Relaxed surfaces of Sc2Si2Be15 (R-3m)

Miller indices refer to the conventional cell with roughly a = 7.7 Å, c = 11.3 Å. A slab's termination, or an adsorbate's site, needn't be the most stable one. Unless it was free, the lattice is the bulk crystal's, which may come from another functional.

A (0001) slab with Sc2Si6 beyond the crystal's formula (Be45Sc8Si12), relaxed in r2SCAN:
65
Lattice="7.6481 0 0 -3.824 6.6234 0 0 0 26.2004" pbc="T T F"
Si 2.665 0.191 7.302
Si 6.15 2.213 7.302
Si 2.657 4.22 7.302
Sc 0 0 7.484
Be 4.93 0.269 7.558
Be 1.592 2.219 7.558
Be 4.95 4.135 7.558
Sc 0 4.416 7.652
Si 3.824 2.208 8.492
Be 0.002 2.24 9.288
Be -1.885 5.502 9.288
Be 1.883 5.505 9.288
Be 1.933 1.127 9.405
Be 5.706 1.111 9.405
Be 3.833 4.386 9.405
Be -1.904 3.329 9.486
Be 1.893 3.31 9.486
Be 0.011 6.608 9.486
Si 0 0 10.088
Sc 0 4.416 11.137
Be 2.32 0.006 11.237
Be 6.483 2.007 11.237
Be 2.669 4.611 11.237
Be 1.154 2.002 11.273
Sc 3.824 2.208 11.272
Be -2.667 4.623 11.273
Be 1.513 6.622 11.273
Si 0 0 12.395
Be 3.825 0.028 13.016
Be 1.935 3.297 13.016
Be 5.712 3.299 13.016
Be 0 2.208 13.1
Be -1.912 5.52 13.1
Be 1.912 5.52 13.1
Be 1.936 1.117 13.185
Be 5.713 1.119 13.185
Be 3.823 4.388 13.185
Si 0 4.416 13.805
Sc 3.824 2.208 14.929
Be -1.154 2.413 14.928
Be 2.311 4.417 14.928
Be -1.157 6.416 14.928
Be 1.165 2.409 14.964
Be -2.32 4.41 14.964
Be 1.155 6.428 14.964
Sc 0 0 15.063
Si 0 4.416 16.112
Be 1.904 1.087 16.715
Be 5.755 1.105 16.715
Be 3.813 4.431 16.715
Be 3.815 0.03 16.795
Be 1.942 3.305 16.795
Be 5.715 3.289 16.795
Be -0.002 2.176 16.912
Be -1.939 5.537 16.912
Be 1.941 5.534 16.912
Si 3.824 2.208 17.708
Sc 0 0 18.548
Be 2.698 0.28 18.642
Be 6.056 2.196 18.642
Be 2.718 4.147 18.642
Sc 0 4.416 18.716
Si 4.991 0.196 18.898
Si 1.498 2.203 18.898
Si 4.983 4.225 18.898

A (0001) slab with Be6Sc2Si14 beyond the crystal's formula (Be36Sc6Si18), relaxed in r2SCAN:
60
Lattice="7.6481 0 0 -3.824 6.6234 0 0 0 26.0193" pbc="T T F"
Si -1.832 3.358 7.213
Si 1.832 3.358 7.213
Si 0 6.531 7.213
Si 0 1.963 7.438
Si -2.124 5.642 7.438
Si 2.124 5.642 7.438
Si 3.824 2.208 7.859
Sc 0 0 9.233
Be 2.681 0.212 9.317
Be 4.967 0.212 9.317
Be 1.524 2.216 9.317
Be 6.124 2.216 9.317
Be 2.667 4.196 9.317
Be 4.981 4.196 9.317
Sc 0 4.416 9.281
Si 3.824 2.208 10.318
Be 1.916 1.106 11.133
Be 5.732 1.106 11.133
Be 0 2.239 11.1
Be 3.824 4.411 11.133
Be -1.885 5.504 11.1
Be 1.885 5.504 11.1
Be -1.894 3.322 11.214
Be 1.894 3.322 11.214
Be 0 6.603 11.214
Si 0 0 11.87
Be 2.328 0 13.01
Be 5.32 0 13.01
Be -1.164 2.016 13.01
Be 1.164 2.016 13.01
Sc 0 4.416 12.964
Be -2.66 4.607 13.01
Be 2.66 4.607 13.01
Sc 3.824 2.208 13.055
Si 0 0 14.149
Be 3.824 0.021 14.805
Be 1.93 3.301 14.805
Be 5.718 3.301 14.805
Be 1.939 1.12 14.919
Be 5.709 1.12 14.919
Be 0 2.212 14.886
Be 3.824 4.384 14.919
Be -1.908 5.517 14.886
Be 1.908 5.517 14.886
Si 0 4.416 15.702
Sc 3.824 2.208 16.738
Be -1.157 2.427 16.703
Be 1.157 2.427 16.703
Be -2.3 4.408 16.703
Be 2.3 4.408 16.703
Be -1.143 6.412 16.703
Be 1.143 6.412 16.703
Sc 0 0 16.787
Si 0 4.416 18.16
Si 1.7 0.982 18.581
Si 5.948 0.982 18.581
Si 3.824 4.66 18.581
Si 3.824 0.093 18.807
Si 1.992 3.265 18.807
Si 5.656 3.265 18.807

A (0001) slab with Be11Si4 beyond the crystal's formula (Be41Sc4Si8), relaxed in r2SCAN:
53
Lattice="7.6481 0 0 -3.824 6.6234 0 0 0 28.3106" pbc="T T F"
Si 1.972 1.139 8.648
Si 0.026 0.016 9.553
Be 3.761 2.172 9.684
Be 3.764 0.096 10.394
Be 1.965 3.213 10.394
Be 5.65 3.263 10.437
Be 1.962 5.548 10.385
Be 5.717 1.106 10.492
Be 0.002 2.113 10.46
Be 3.816 4.401 10.496
Be -1.994 5.571 10.46
Si -0.015 4.408 10.687
Be 1.882 1.088 10.869
Sc 3.827 2.209 12.336
Be -1.177 2.395 12.323
Be -2.339 4.408 12.322
Be 2.333 4.437 12.286
Be 1.185 6.426 12.285
Be 1.126 2.441 12.351
Be -1.148 6.378 12.351
Sc 3.817 6.62 12.408
Si 0.002 4.417 13.236
Be 1.897 1.095 14.088
Be 5.746 1.105 14.086
Be 3.829 4.424 14.086
Be 3.824 0 14.155
Be -0.005 2.2 14.225
Be -1.912 3.312 14.155
Be 1.912 3.312 14.155
Be -1.921 5.519 14.225
Be 1.927 5.529 14.223
Si 3.822 2.207 15.075
Sc 0.007 0.003 15.903
Be 2.639 0.198 16.025
Be 4.972 0.246 15.959
Be 1.491 2.186 16.024
Be 6.163 2.216 15.989
Be 2.698 4.182 15.96
Be 5.001 4.228 15.987
Sc -0.003 4.414 15.975
Be 1.942 5.535 17.441
Si 3.839 2.216 17.623
Be 0.008 2.223 17.815
Be -1.893 5.518 17.819
Be 1.862 1.075 17.925
Be 5.818 1.052 17.851
Be -1.826 3.36 17.874
Be 1.859 3.41 17.917
Be 3.822 4.511 17.85
Be 0.06 6.527 17.917
Be 0.063 4.451 18.627
Si 3.798 6.607 18.758
Si 1.852 5.485 19.663
